Relaxed structures from a DFT study of Li on Ga's site next to a vacancy of N in GaN (P63mc)

They can include metastable forms and reference structures, such as a clean host or a free molecule. Learned potentials proposed many of the starting structures, and made any amorphous part.

A periodic cell (Ga155LiN155, charge -1), relaxed in r2SCAN:
311
Lattice="-12.7352 0 10.3687 0 16.5436 0 -14.3271 8.2718 -5.1844" pbc="T T T"
N -12.758 7.386 -3.229
N -9.561 7.357 -3.233
N -11.184 10.112 -3.229
N -15.902 12.832 -3.229
N -12.755 12.832 -3.229
N -9.556 12.866 -3.231
N -14.329 15.616 -3.233
N -11.151 15.613 -3.227
N -15.92 18.379 -3.231
N -12.738 18.379 -3.231
N -9.557 18.382 -3.229
N -14.329 21.141 -3.231
N -11.153 21.15 -3.228
N -15.9 23.929 -3.229
Ga -7.969 6.437 -2.595
Ga -11.16 6.454 -2.598
Ga -15.844 9.235 -2.601
Ga -12.814 9.235 -2.602
Ga -9.578 9.193 -2.598
Ga -14.329 11.86 -2.601
Ga -11.15 11.945 -2.598
Ga -7.964 11.95 -2.592
Ga -15.91 14.682 -2.598
Ga -12.747 14.683 -2.598
Ga -9.553 14.703 -2.593
Ga -14.329 17.455 -2.596
Ga -11.148 17.456 -2.594
Ga -7.961 17.465 -2.591
Ga -15.918 20.22 -2.594
Ga -12.739 20.22 -2.595
Ga -9.56 20.225 -2.593
Ga -17.498 22.998 -2.597
Ga -14.329 22.982 -2.599
N -6.375 3.68 -0.638
N -3.192 3.679 -0.639
N -14.329 6.432 -0.641
N -11.15 6.437 -0.642
N -7.967 6.436 -0.64
N -4.784 6.435 -0.637
N -19.099 9.192 -0.64
N -15.911 9.196 -0.636
N -12.747 9.197 -0.636
N -9.559 9.193 -0.641
N -6.375 9.19 -0.637
N -3.191 9.192 -0.635
N -17.514 11.949 -0.639
N -14.329 11.936 -0.636
N -11.143 11.949 -0.64
N -7.961 11.949 -0.637
N -4.78 11.944 -0.635
N -19.105 14.705 -0.638
N -15.919 14.7 -0.642
N -12.738 14.7 -0.642
N -9.552 14.705 -0.638
N -6.369 14.706 -0.637
N -3.189 14.688 -0.632
N -17.512 17.46 -0.64
N -14.329 17.459 -0.642
N -11.148 17.46 -0.641
N -7.967 17.465 -0.638
N -4.795 17.469 -0.633
N -19.103 20.221 -0.639
N -15.92 20.218 -0.64
N -12.739 20.218 -0.641
N -9.557 20.221 -0.64
N -17.509 22.981 -0.641
Ga -3.152 1.825 -0.018
Ga -11.148 4.598 -0.004
Ga -7.963 4.597 -0.002
Ga -4.772 4.591 -0.004
Ga -1.566 4.571 -0.018
Ga -15.917 7.354 -0.004
Ga -12.741 7.354 -0.005
Ga -9.558 7.355 -0.002
Ga -6.373 7.351 -0.001
Ga -3.188 7.35 0
Ga -17.51 10.112 -0.003
Ga -14.329 10.11 0.024
Ga -11.149 10.113 -0.004
Ga -7.965 10.111 -0.002
Ga -4.781 10.109 0.001
Ga -1.593 10.106 -0.002
Ga -19.105 12.866 0.001
Ga -15.921 12.863 -0.004
Ga -12.736 12.863 -0.005
Ga -9.553 12.868 0
Ga -6.368 12.87 0
Ga -3.184 12.866 0
Ga -17.511 15.621 -0.003
Ga -14.328 15.621 -0.003
Ga -11.146 15.622 -0.004
Ga -7.959 15.627 -0.001
Ga -4.767 15.631 -0.007
Ga -1.587 15.66 -0.018
Ga -19.103 18.382 -0.001
Ga -15.92 18.38 -0.002
Ga -12.738 18.38 -0.003
Ga -9.556 18.382 -0.002
Ga -6.37 18.383 0
Ga -17.511 21.142 -0.003
Ga -14.329 21.139 -0.002
Ga -19.102 23.898 0
N -11.145 4.597 1.949
N -14.327 15.624 1.949
N -11.143 15.624 1.949
N -15.919 18.382 1.95
N -12.735 18.382 1.948
N -6.355 1.839 1.956
N -3.146 1.84 1.956
N -7.959 4.596 1.952
N -4.774 4.594 1.953
N -3.179 7.341 1.957
N -19.104 7.354 1.954
N -15.92 7.354 1.951
N -12.737 7.355 1.95
N -9.553 7.354 1.952
N -6.368 7.353 1.954
N -20.694 10.11 1.953
N -17.509 10.11 1.953
N -14.327 10.11 1.97
N -11.145 10.11 1.952
N -7.961 10.111 1.953
N -4.774 10.11 1.956
N -22.285 12.869 1.953
N -19.102 12.868 1.955
N -15.918 12.866 1.952
N -12.736 12.866 1.95
N -9.551 12.868 1.954
N -6.366 12.869 1.955
N -3.178 12.878 1.957
N -20.694 15.625 1.954
N -17.51 15.624 1.951
N -7.957 15.626 1.953
N -4.77 15.629 1.952
N -22.287 18.382 1.954
N -19.102 18.383 1.952
N -9.548 18.382 1.951
N -20.696 21.14 1.954
N -17.512 21.141 1.951
N -14.328 21.14 1.951
N -22.289 23.898 1.956
Ga -4.753 0.922 2.588
Ga -9.552 3.677 2.591
Ga -6.366 3.677 2.592
Ga -3.18 3.673 2.586
Ga -17.512 6.435 2.592
Ga -14.328 6.433 2.592
Ga -11.146 6.433 2.592
Ga -7.961 6.434 2.592
Ga -4.776 6.43 2.591
Ga -22.295 9.197 2.6
Ga -19.105 9.193 2.594
Ga -15.922 9.19 2.599
Ga -12.734 9.189 2.599
Ga -9.553 9.191 2.592
Ga -6.368 9.192 2.592
Ga -3.182 9.184 2.591
Ga -20.697 11.948 2.594
Ga -17.51 11.949 2.593
Ga -11.144 11.949 2.593
Ga -14.327 11.951 2.598
Ga -7.959 11.95 2.593
Ga -4.771 11.953 2.592
Ga -22.288 14.704 2.594
Ga -19.102 14.706 2.594
Ga -15.918 14.706 2.592
Ga -12.735 14.706 2.591
Ga -9.55 14.708 2.592
Ga -6.362 14.71 2.591
Ga -23.879 17.46 2.595
Ga -20.695 17.463 2.594
Ga -17.51 17.463 2.592
Ga -14.325 17.463 2.593
Ga -11.143 17.463 2.593
Ga -7.953 17.465 2.592
Ga -22.289 20.221 2.594
Ga -19.103 20.222 2.593
Ga -15.919 20.22 2.591
Ga -12.736 20.218 2.593
Ga -20.699 22.981 2.594
N -12.736 3.675 4.54
N -9.552 3.677 4.54
N -6.369 3.677 4.546
N -20.695 6.434 4.547
N -17.512 6.434 4.545
N -14.328 6.434 4.543
N -11.145 6.434 4.543
N -7.961 6.434 4.545
N -25.41 9.155 4.53
N -19.098 9.193 4.548
N -9.552 9.191 4.546
N -6.369 9.191 4.546
N -17.509 11.949 4.547
N -14.327 11.949 4.549
N -11.143 11.948 4.546
N -7.96 11.949 4.546
N -23.873 11.951 4.545
N -20.691 11.951 4.547
N -22.282 14.707 4.547
N -19.099 14.707 4.547
N -15.919 14.706 4.543
N -12.735 14.704 4.54
N -9.551 14.706 4.543
N -6.367 14.707 4.546
N -23.875 17.464 4.548
N -20.692 17.462 4.547
N -17.51 17.463 4.543
N -14.326 17.463 4.54
N -11.144 17.463 4.54
N -7.958 17.463 4.543
N -25.472 20.214 4.548
N -22.285 20.216 4.548
N -19.103 20.22 4.545
N -15.921 20.22 4.54
N -22.27 9.197 4.551
N -15.919 9.19 4.55
N -12.735 9.189 4.55
N -25.458 14.715 4.552
N -23.876 22.96 4.551
Ga -9.554 1.838 5.187
Ga -6.368 1.838 5.184
Ga -17.51 4.594 5.186
Ga -14.326 4.592 5.188
Ga -11.146 4.592 5.188
Ga -7.963 4.594 5.186
Ga -12.736 7.348 5.191
Ga -22.298 7.358 5.176
Ga -19.105 7.354 5.184
Ga -15.919 7.35 5.189
Ga -9.555 7.351 5.187
Ga -6.369 7.352 5.185
Ga -23.914 10.097 5.166
Ga -20.696 10.111 5.185
Ga -17.51 10.111 5.188
Ga -14.327 10.11 5.188
Ga -11.144 10.11 5.188
Ga -7.961 10.11 5.186
Ga -25.5 12.843 5.166
Ga -22.294 12.863 5.18
Ga -19.102 12.869 5.186
Ga -15.918 12.871 5.189
Ga -12.735 12.871 5.188
Ga -9.553 12.87 5.187
Ga -6.368 12.869 5.185
Ga -23.878 15.622 5.184
Ga -20.693 15.624 5.185
Ga -17.507 15.627 5.189
Ga -14.325 15.628 5.188
Ga -11.145 15.628 5.188
Ga -7.962 15.627 5.188
Ga -25.473 18.378 5.183
Ga -22.285 18.381 5.185
Ga -19.1 18.382 5.186
Ga -15.916 18.382 5.188
Ga -12.735 18.382 5.201
Ga -23.881 21.138 5.184
Ga -20.697 21.141 5.184
Ga -25.478 23.932 5.166
N -12.736 1.838 7.138
N -9.549 1.842 7.129
N -17.516 4.598 7.137
N -14.333 4.596 7.129
N -11.14 4.596 7.129
N -12.737 7.349 7.142
N -19.109 7.355 7.138
N -15.923 7.353 7.14
N -9.552 7.353 7.139
N -20.71 10.111 7.142
N -17.518 10.11 7.141
N -14.33 10.108 7.141
N -11.144 10.108 7.14
N -19.105 12.868 7.14
N -15.921 12.867 7.14
N -12.736 12.865 7.139
N -9.552 12.867 7.138
N -20.697 15.625 7.14
N -17.51 15.627 7.141
N -14.327 15.621 7.129
N -11.145 15.621 7.129
N -19.106 18.383 7.138
N -15.923 18.385 7.129
N -20.701 21.141 7.138
Ga -11.146 0.921 7.816
Ga -15.917 3.674 7.779
Ga -12.737 3.673 7.816
Ga -9.557 3.673 7.779
Ga -17.515 6.433 7.778
Ga -14.33 6.423 7.786
Ga -11.144 6.423 7.786
Ga -19.113 9.192 7.777
Ga -15.923 9.189 7.78
Ga -12.737 9.185 7.779
Ga -17.512 11.95 7.78
Ga -14.328 11.949 7.779
Ga -11.145 11.949 7.779
Ga -19.1 14.709 7.779
Ga -15.911 14.711 7.786
Ga -12.736 14.711 7.779
Ga -9.561 14.711 7.785
Ga -17.504 17.469 7.785
Ga -14.326 17.464 7.816
Ga -19.106 20.221 7.777
N -12.737 3.747 9.714
N -14.343 6.443 9.736
N -12.737 9.187 9.732
N -14.329 11.942 9.732
N -12.737 14.698 9.73
N -14.391 17.427 9.714
Li -12.737 1.838 10.137
Ga -12.737 7.339 10.361
Ga -12.737 12.874 10.364
